Relaxed surfaces of Rb2ZrO3 (Cmcm)

Miller indices refer to the conventional cell with roughly a = 10.8 Å, b = 7.4 Å, c = 5.9 Å. A slab's termination, or an adsorbate's site, needn't be the most stable one. Unless it was free, the lattice is the bulk crystal's, which may come from another functional.

A (110) slab (12 O, 8 Rb and 4 Zr atoms), relaxed in r2SCAN with the first 6 atoms held:
24
Lattice="5.8946 0 0 0 6.5314 0 0 0 27.8463" pbc="T T F"
Rb 4.421 5.928 12.06
O 1.474 0.891 12.982
Rb 1.474 4.733 13.799
Rb 4.421 2.288 14.048
O 4.421 6.129 14.864
Rb 1.474 1.093 15.786
Rb 4.421 0.093 8.128
O 4.421 4.101 8.979
Rb 1.474 5.174 9.813
O 2.979 1.25 10.135
O 5.863 1.25 10.135
Zr 4.421 2.79 10.379
Zr 1.474 1.95 11.39
O 0.013 3.452 11.667
O 2.934 3.452 11.667
O 2.96 3.569 16.18
O 5.882 3.569 16.18
Zr 4.421 5.071 16.457
Zr 1.474 4.231 17.467
O 0.032 5.771 17.711
O 2.915 5.771 17.711
Rb 4.421 1.846 18.033
O 1.474 2.92 18.867
Rb 1.474 0.397 19.718

A (312) slab (30 O, 20 Rb and 10 Zr atoms), relaxed in r2SCAN:
60
Lattice="8.798 0 0 1.3741 12.2583 0 0 0 26.1119" pbc="T T F"
Rb 2.164 10.458 8.196
O 2.41 7.819 8.348
O 3.245 0.171 8.397
O 8.362 6.05 8.395
Rb 1.307 2.197 8.48
Rb 5.318 6.934 8.565
Zr 1.467 6.193 8.729
O 8.038 11.255 8.842
Rb 4.986 2.561 8.992
O 2.764 4.597 8.956
Zr 6.015 11.259 9.115
O 5.416 9.523 9.677
O 8.005 1.583 10.207
Rb 8.136 8.389 10.347
Rb 7.869 4.345 10.612
O 1.449 6.192 10.739
Zr 8.614 12.148 10.66
O 5.105 0.01 10.788
O 5.031 4.61 11.062
Zr 2.977 4.767 11.087
Rb 3.237 8.531 11.129
O 1.259 10.748 11.094
Rb 2.3 0.356 11.355
O 2.263 3.126 11.722
O 6.427 7.217 12.365
Rb 6.173 9.955 12.744
Rb 5.149 1.949 12.846
O 3.421 5.876 12.805
O 8.536 12.178 12.761
Zr 5.489 5.649 12.878
Zr 9.946 10.746 13.234
Rb 8.911 2.188 13.266
O 3.215 10.519 13.307
O 6.898 4.218 13.351
Rb 9.261 6.44 13.368
O 9.007 9.179 13.747
O 2.999 1.011 14.39
Rb 2.963 3.781 14.757
O 5.377 5.647 15.018
Rb 3.399 7.864 14.983
Zr 3.66 11.628 15.025
O 1.605 11.785 15.05
O 8.955 4.127 15.324
O 5.187 10.204 15.373
Zr 6.82 4.248 15.452
Rb 7.565 12.051 15.5
Rb 7.298 8.007 15.765
O 6.055 2.554 15.905
O 1.22 6.872 16.435
Zr 0.621 5.136 16.996
Rb 0.276 1.576 17.12
O 3.872 11.799 17.156
O 7.396 5.14 17.27
Zr 5.169 10.202 17.383
Rb 1.318 9.462 17.547
Rb 3.955 1.94 17.631
O 2.017 3.966 17.714
O 7.072 10.346 17.717
O 4.226 8.576 17.764
Rb 4.472 5.937 17.916

A (100) slab (12 O, 8 Rb and 4 Zr atoms), relaxed in r2SCAN:
24
Lattice="5.8946 0 0 0 7.3992 0 0 0 24.7915" pbc="T T F"
Rb 1.474 2.401 7.986
Rb 4.421 4.998 7.986
O 0 0 8.404
O 2.947 0 8.404
O 4.421 2.603 9.613
O 1.474 4.796 9.613
Zr 4.421 0.68 9.686
Zr 1.474 6.72 9.686
O 0 0 11.049
O 2.947 0 11.049
Rb 1.474 2.659 11.473
Rb 4.421 4.74 11.473
Rb 4.421 1.041 13.318
Rb 1.474 6.358 13.318
O 0 3.7 13.742
O 2.947 3.7 13.742
Zr 1.474 3.02 15.105
Zr 4.421 4.379 15.105
O 1.474 1.096 15.178
O 4.421 6.303 15.178
O 0 3.7 16.387
O 2.947 3.7 16.387
Rb 4.421 1.299 16.806
Rb 1.474 6.101 16.806

A (401) slab (30 O, 20 Rb and 10 Zr atoms), relaxed in r2SCAN:
60
Lattice="7.3992 0 0 -3.6996 12.9599 0 0 0 28.1338" pbc="T T F"
Rb -0.551 8.638 7.454
O 4.097 8.484 8.054
O 1.093 6.825 8.629
Zr 3.015 6.985 8.901
Rb 1.107 3.9 8.999
O 3.737 11.63 9.089
Rb -0.99 12.691 9.191
O 3.727 5.211 9.258
Zr 4.245 9.803 9.734
O -1.248 9.847 9.905
O 0.327 1.422 10.33
Rb -1.139 6.498 10.294
O 3.358 7.989 10.592
Rb 4.74 2.943 10.715
Zr 3.091 12.583 10.853
O 1.181 12.796 10.938
Rb 0.996 9.258 11.39
O 3.609 10.677 11.546
O 0.005 4.113 11.617
Rb 2.643 5.676 12.12
Zr 0.721 2.222 12.228
O 2.616 2.307 12.449
Rb -1.06 11.882 12.601
O 0.013 0.343 12.758
O -0.074 6.826 12.862
Rb 4.733 8.544 13.083
Zr -0.629 4.885 13.48
O 4.867 4.872 13.541
Rb 4.845 1.438 13.896
O 0.002 2.977 14.057
O -0.002 9.529 14.077
Rb 2.554 11.069 14.238
O 2.532 7.635 14.593
Zr 0.629 7.622 14.654
Rb 2.666 3.963 15.051
O 0.074 5.681 15.272
O -0.013 12.164 15.375
Rb 1.06 0.625 15.532
O -2.616 10.2 15.684
Zr -0.721 10.285 15.906
Rb 4.756 6.831 16.014
O -0.005 8.394 16.517
O 3.79 1.83 16.588
Rb 6.403 3.248 16.744
O 2.519 12.671 17.196
Zr 0.609 12.883 17.281
Rb 2.659 9.564 17.419
O 4.041 4.518 17.542
Rb 1.139 6.009 17.84
O -0.327 11.085 17.804
O 1.248 2.659 18.229
Zr 3.154 2.703 18.4
O 3.672 7.296 18.876
Rb -2.709 12.775 18.943
O 3.663 0.877 19.045
Rb -1.107 8.607 19.134
Zr 4.385 5.522 19.233
O -1.093 5.682 19.505
O 3.302 4.022 20.079
Rb 0.551 3.869 20.679

A (311) slab (24 O, 16 Rb and 8 Zr atoms), relaxed in r2SCAN with the first 22 atoms held:
48
Lattice="8.798 0 0 0.838 9.423 0 0 0 26.5129" pbc="T T F"
Zr 7.421 4.223 11.381
O 5.341 3.995 11.484
Rb 4.963 7.027 11.505
Rb 1.423 0.749 11.568
O 8.048 8.528 11.57
Rb 5.213 1.008 12.114
O 8.224 2.652 12.111
Rb 2.511 4.153 12.176
O 2.134 7.185 12.198
Zr 8.851 6.957 12.3
O 7.315 5.663 12.899
O 4.108 8.853 13.613
Zr 2.573 7.559 14.212
Rb 8.075 0.94 14.337
O 9.29 7.331 14.315
O 2.361 2.441 14.401
Rb 5.373 4.086 14.399
Rb 9.162 4.344 14.945
O 3.376 5.988 14.943
O 5.245 1.098 15.029
Rb 6.46 7.489 15.008
Zr 3.164 0.87 15.132
O 4.758 2.134 7.972
Rb 6.265 6.602 8.258
O 1.395 0.85 8.466
Zr 3.33 0.942 8.743
Rb 1.069 3.723 8.692
O 3.983 5.179 8.94
Rb 7.4 0.907 9.149
O 6.937 3.847 9.348
Rb 2.241 7.252 9.292
O 4.847 8.654 9.319
Zr 4.886 3.588 9.478
O 3.397 2.244 10.272
O 8.971 5.493 10.78
O 2.452 9.023 15.733
O 7.189 2.849 16.241
Zr 5.7 1.505 17.035
O 3.648 1.247 17.165
O 6.577 5.862 17.194
Rb 9.183 7.264 17.221
Rb 3.185 4.186 17.364
O 7.441 9.337 17.572
Rb 0.719 1.37 17.821
Zr 7.255 4.152 17.769
O 0.392 4.244 18.047
Rb 5.158 7.914 18.255
O 5.827 2.96 18.541

A (111) slab (18 O, 12 Rb and 6 Zr atoms), relaxed in r2SCAN with the first 14 atoms held:
36
Lattice="6.5314 0 0 2.3402 8.4811 0 0 0 28.1437" pbc="T T F"
Rb 2.944 6.317 11.717
Rb 1.247 1.59 12.188
O 5.426 7.647 12.481
Rb 6.584 4.888 13.099
Zr 4.558 0.353 13.384
O 5.297 2.308 13.544
O 2.742 4.301 13.666
O 7.98 7.703 14.477
O 3.085 1.215 14.6
Zr 3.824 3.17 14.76
Rb 4.139 7.116 15.045
O 5.297 4.356 15.663
Rb 0.604 1.933 15.956
Rb 7.779 5.687 16.426
O 5.671 3.849 8.047
Rb 3.804 6.055 8.054
Rb 6.66 1.137 8.754
O 7.572 6.64 9.182
Zr 6.795 4.747 9.306
O 2.51 0.04 9.526
O 1.385 3.527 10.283
Rb 4.013 2.891 10.514
O 5.423 5.554 10.528
Zr 6.146 7.569 10.525
O 5.245 0.304 11.366
O 3.138 3.219 16.778
Rb 4.369 0.632 17.63
Zr 4.577 4.435 17.619
O 5.3 6.449 17.616
O 2.806 8.477 17.86
O 5.872 3.483 18.617
Zr 3.927 7.257 18.838
O 3.15 5.364 18.962
Rb 1.722 2.386 19.389
Rb 6.919 5.949 20.09
O 5.051 8.155 20.097

A (201) slab (18 O, 12 Rb and 6 Zr atoms), relaxed in r2SCAN:
36
Lattice="7.3992 0 0 -3.6996 7.9824 0 0 0 27.2205" pbc="T T F"
Rb 5.029 0.075 8.109
O 0.185 1.376 8.45
O 0.015 5.115 8.635
Zr -0.547 3.136 8.892
Rb -2.602 6.636 9.046
O 4.978 2.877 9.061
Rb 2.608 2.121 9.959
Zr 0.666 5.518 10.596
O 2.559 5.77 10.638
O -0.149 7.422 10.566
O 0.121 3.441 10.759
Rb 6.371 0.796 11.455
Rb 4.744 4.276 11.876
O 3.671 1.628 12.624
O 0.037 5.66 12.585
Zr -0.667 7.627 12.625
O -2.56 7.619 12.78
Rb 1.082 3.052 13.354
Rb 2.618 6.378 13.867
O 6.26 1.811 14.441
Zr 4.367 1.803 14.595
O 3.663 3.769 14.636
O 0.028 7.802 14.597
Rb -1.044 5.153 15.345
Rb 1.028 0.651 15.765
O 3.578 5.988 16.461
O 1.14 3.659 16.582
Zr 3.033 3.911 16.625
O 3.849 2.008 16.654
Rb 1.091 7.309 17.261
Rb -1.098 2.793 18.174
O -1.278 6.552 18.16
Zr 4.247 6.294 18.329
O 3.685 4.314 18.585
O 7.214 0.071 18.771
Rb 2.371 1.372 19.112

A (112) slab (24 O, 16 Rb and 8 Zr atoms), relaxed in r2SCAN:
48
Lattice="6.5314 0 0 -1.8509 13.5453 0 0 0 26.406" pbc="T T F"
Rb -1.333 13.088 7.724
O 5.873 2.359 8.053
O 2.69 8.727 8.378
O 0.357 11.15 8.404
Rb 3.952 4.292 8.616
Rb -1.162 8.683 8.899
Zr 1.929 10.307 9.146
Zr 0.366 2.614 9.633
O 1.418 1.052 10.036
O 1.207 4.395 10.2
O 3.276 11.427 10.2
Rb 4.082 0.537 10.474
Rb 2.446 7.06 10.573
O 5.126 6.264 10.835
O 5.488 3.05 11.022
O 1.306 9.701 10.964
Rb -0.668 12.095 11.211
Zr -0.299 4.944 11.635
Zr 2.702 10.765 12.158
Rb 3.01 3.415 12.441
O 1.131 5.748 12.887
O 3.771 9.402 12.929
O 3.466 12.571 12.913
Rb -0.136 8.666 13.037
Rb 0.136 1.595 13.369
O 2.76 0.859 13.477
O 5.401 4.513 13.519
O 1.214 11.235 13.493
Rb 3.521 6.845 13.965
Zr 1.978 13.041 14.248
Zr 0.299 5.317 14.771
Rb -1.183 11.711 15.195
O 5.226 0.56 15.442
O 1.044 7.211 15.384
O 1.405 3.997 15.571
Rb 4.085 3.2 15.833
Rb 2.449 9.724 15.932
O 5.324 5.866 16.206
O 1.404 12.38 16.206
O 5.114 9.209 16.37
Zr -0.366 7.646 16.773
Zr 2.751 13.499 17.26
Rb 1.162 1.578 17.507
Rb 2.579 5.968 17.79
O 3.841 1.534 18.028
O 4.324 12.657 18.002
O 0.659 7.902 18.353
Rb -0.518 10.718 18.682

A (001) slab (12 O, 8 Rb and 4 Zr atoms), relaxed in r2SCAN with the first 10 atoms held:
24
Lattice="6.5314 0 0 -2.3402 6.0977 0 0 0 27.6893" pbc="T T F"
Rb 2.944 1.186 12.371
Rb 0.052 3.173 12.371
O 2.742 3.99 12.371
Zr 3.824 5.564 12.371
O 5.426 0.76 13.845
O -1.234 5.338 13.845
Zr 0.367 0.534 15.318
O 1.449 2.108 15.318
Rb 4.139 2.924 15.318
Rb 1.247 4.912 15.318
O 3.833 5.374 8.157
Rb 4.057 2.638 8.29
O 1.529 1.939 9.116
Rb 1.394 4.677 9.375
Zr 0.404 0.397 9.502
O 5.463 0.764 10.856
O -1.127 5.343 10.952
O 5.318 0.754 16.737
O -1.272 5.334 16.833
Zr 3.787 5.701 18.187
Rb 2.797 1.42 18.315
O 2.662 4.158 18.573
Rb 0.134 3.46 19.4
O 0.358 0.723 19.533

A (512) slab (42 O, 28 Rb and 14 Zr atoms), relaxed in r2SCAN:
84
Lattice="8.798 0 0 -2.2734 15.7661 0 0 0 27.6031" pbc="T T F"
Rb 6.401 4.735 8.207
Rb 5.46 14.868 8.163
O 6.779 1.667 8.506
O 5.666 9.731 8.53
O 3.998 3.3 8.647
O 2.312 8.357 8.836
O 1.492 15.688 8.845
Zr 4.796 1.568 8.895
Rb 2.187 5.214 8.981
Zr 4.238 8.443 9.176
Rb -0.546 8.288 9.44
Rb 1.929 11.146 9.405
O 4.972 6.704 9.574
O 5.038 12.706 9.806
O -0.075 3.53 10.077
Rb -0.473 14.236 10.101
Zr 5.833 11.001 10.177
O -0.896 11.124 10.163
Zr 7.471 1.974 10.506
O 8.449 0.354 10.816
O 5.38 1.646 10.812
O 4.283 9.602 10.81
Rb 3.099 14.413 10.818
Rb 2.284 1.787 11.035
Rb 4.884 4.58 11.323
O -0.643 6.289 11.609
Zr 0.007 4.525 11.944
O 2.081 4.566 11.942
Rb 2.175 7.779 11.948
O 1.092 12.565 11.851
O 6.234 11.09 12.244
Zr -0.495 11.233 12.237
O 7.379 3.028 12.322
Rb 6.056 7.914 12.432
O 0.242 9.573 12.803
Rb 5.903 14.022 12.803
Rb 3.466 11.058 13.035
O 0.233 15.412 12.971
Rb 5.233 1.274 13.554
Zr 0.986 13.766 13.583
O 3.063 13.924 13.585
O 4.044 6.021 13.653
Rb 0.504 1.423 14.05
O 0.401 4.539 14.018
Zr 2.477 4.698 14.02
O -0.58 12.443 13.95
O 3.231 3.052 14.632
Rb -0.002 7.406 14.568
Rb 6.359 4.442 14.8
O 3.222 8.89 14.8
Rb 6.205 10.55 15.171
O 4.882 15.436 15.282
Zr 3.958 7.23 15.366
O 6.027 7.374 15.359
Rb 1.288 10.685 15.655
O 1.383 13.898 15.661
Zr 3.457 13.939 15.659
O 2.371 5.899 15.752
O 4.107 12.175 15.994
Rb -1.42 13.884 16.28
Rb 3.452 0.911 16.568
O 0.357 1.052 16.791
O 6.086 2.343 16.787
Rb 0.364 4.051 16.785
O -0.819 8.862 16.793
Zr 7.064 0.723 17.097
O 4.359 7.34 17.44
Zr 6.428 7.463 17.427
Rb 3.937 4.228 17.502
O 3.539 14.933 17.526
O 7.224 5.758 17.797
O -1.509 11.759 18.029
Rb 1.535 7.318 18.198
Rb 4.01 10.176 18.164
Zr -0.775 10.021 18.428
Rb 1.276 13.25 18.622
Zr 0.94 1.13 18.709
O 1.971 2.776 18.759
O 1.152 10.107 18.767
O -0.534 15.164 18.956
O 7.756 1.031 19.097
O 6.595 8.733 19.073
Rb 6.801 3.596 19.44
Rb 5.86 13.729 19.396

A (101) slab (24 O, 16 Rb and 8 Zr atoms), relaxed in r2SCAN with the first 20 atoms held:
48
Lattice="7.3992 0 0 0 12.2733 0 0 0 25.3407" pbc="T T F"
O 0 4.485 10.73
O 3.7 10.622 10.73
O 1.142 0.233 11.378
Zr 3.052 0.233 11.378
Zr 0.648 6.37 11.378
O 2.558 6.37 11.378
O 3.7 2.118 12.026
O 0 8.255 12.026
Rb 4.754 4.831 12.22
Rb 6.344 10.968 12.22
Rb 1.055 3.188 13.12
Rb 2.645 9.324 13.12
O 0 5.901 13.315
O 3.7 12.037 13.315
Zr 4.348 1.649 13.963
O 6.257 1.649 13.963
O 4.842 7.785 13.963
Zr 6.751 7.785 13.963
O 3.7 3.533 14.611
O 0 9.67 14.611
Rb 0.836 0.759 7.778
Rb 2.864 6.895 7.778
O 0.254 3.493 7.937
O 3.446 9.63 7.937
Zr 6.793 4.951 8.869
O 4.867 5.155 8.921
Zr 4.306 11.088 8.869
O 6.232 11.291 8.921
O 3.449 0.624 9.311
O 0.25 6.76 9.311
Rb 2.747 3.488 9.487
Rb 0.953 9.624 9.487
Rb 6.311 1.729 10.441
Rb 4.787 7.866 10.441
Rb 1.088 0.153 14.9
Rb 2.612 6.29 14.9
Rb 6.447 4.531 15.854
Rb 4.652 10.668 15.854
O 3.95 1.258 16.03
O 7.149 7.395 16.03
O 1.167 2.864 16.419
O 2.533 9.001 16.419
Zr 3.094 3.067 16.472
Zr 0.606 9.204 16.472
O 3.954 4.525 17.404
O 7.145 10.662 17.404
Rb 6.563 1.123 17.562
Rb 4.536 7.26 17.562

A (021) slab (24 O, 16 Rb and 8 Zr atoms), relaxed in r2SCAN:
48
Lattice="8.798 0 0 2.2121 8.5154 0 0 0 28.4342" pbc="T T F"
O 8.416 1.071 8.387
O 6.263 5.5 8.536
Rb 0.969 3.318 8.995
O 9.585 6.098 9.011
Rb 6.191 2.692 9.088
Zr 10.031 8.063 9.393
Rb 2.915 0.285 9.642
Zr 7.559 6.133 9.741
O 8.075 8.26 9.822
Rb 3.787 5.481 9.874
O 7.869 4.494 10.978
O 2.388 7.975 10.955
O 2.816 2.573 11.201
O 6.21 6.607 11.271
Zr 6.348 4.865 12.404
Rb 8.743 2.075 12.54
O 5.842 2.842 12.516
Rb 10.161 5.733 12.562
Rb 8.008 8.503 12.62
O 4.266 4.989 12.682
Zr 3.774 2.976 12.837
Rb 4.274 7.831 12.926
O 3.862 1.324 14.135
O 7.159 5.377 14.051
O 2.361 3.489 14.299
O 10.074 7.951 14.383
Rb 4.161 5.497 15.508
Zr 2.449 1.837 15.598
Rb 9.225 4.825 15.815
O 4.169 8.339 15.752
O 9.179 1.971 15.918
Rb 6.278 2.738 15.895
Rb 7.072 7.595 15.872
Zr 10.885 8.463 16.03
O 3.407 2.24 17.233
O 2.225 6.721 17.163
O 7.152 0.319 17.456
O 6.047 5.353 17.479
O 9.158 5.068 18.612
Rb 4.647 7.847 18.56
Zr 9.674 7.196 18.693
Rb 3.308 4.528 18.792
Zr 7.202 5.265 19.041
Rb 8.83 2.121 19.346
Rb 5.254 1.494 19.439
O 7.648 7.23 19.423
O 2.172 7.828 19.898
O 6.605 3.742 20.048
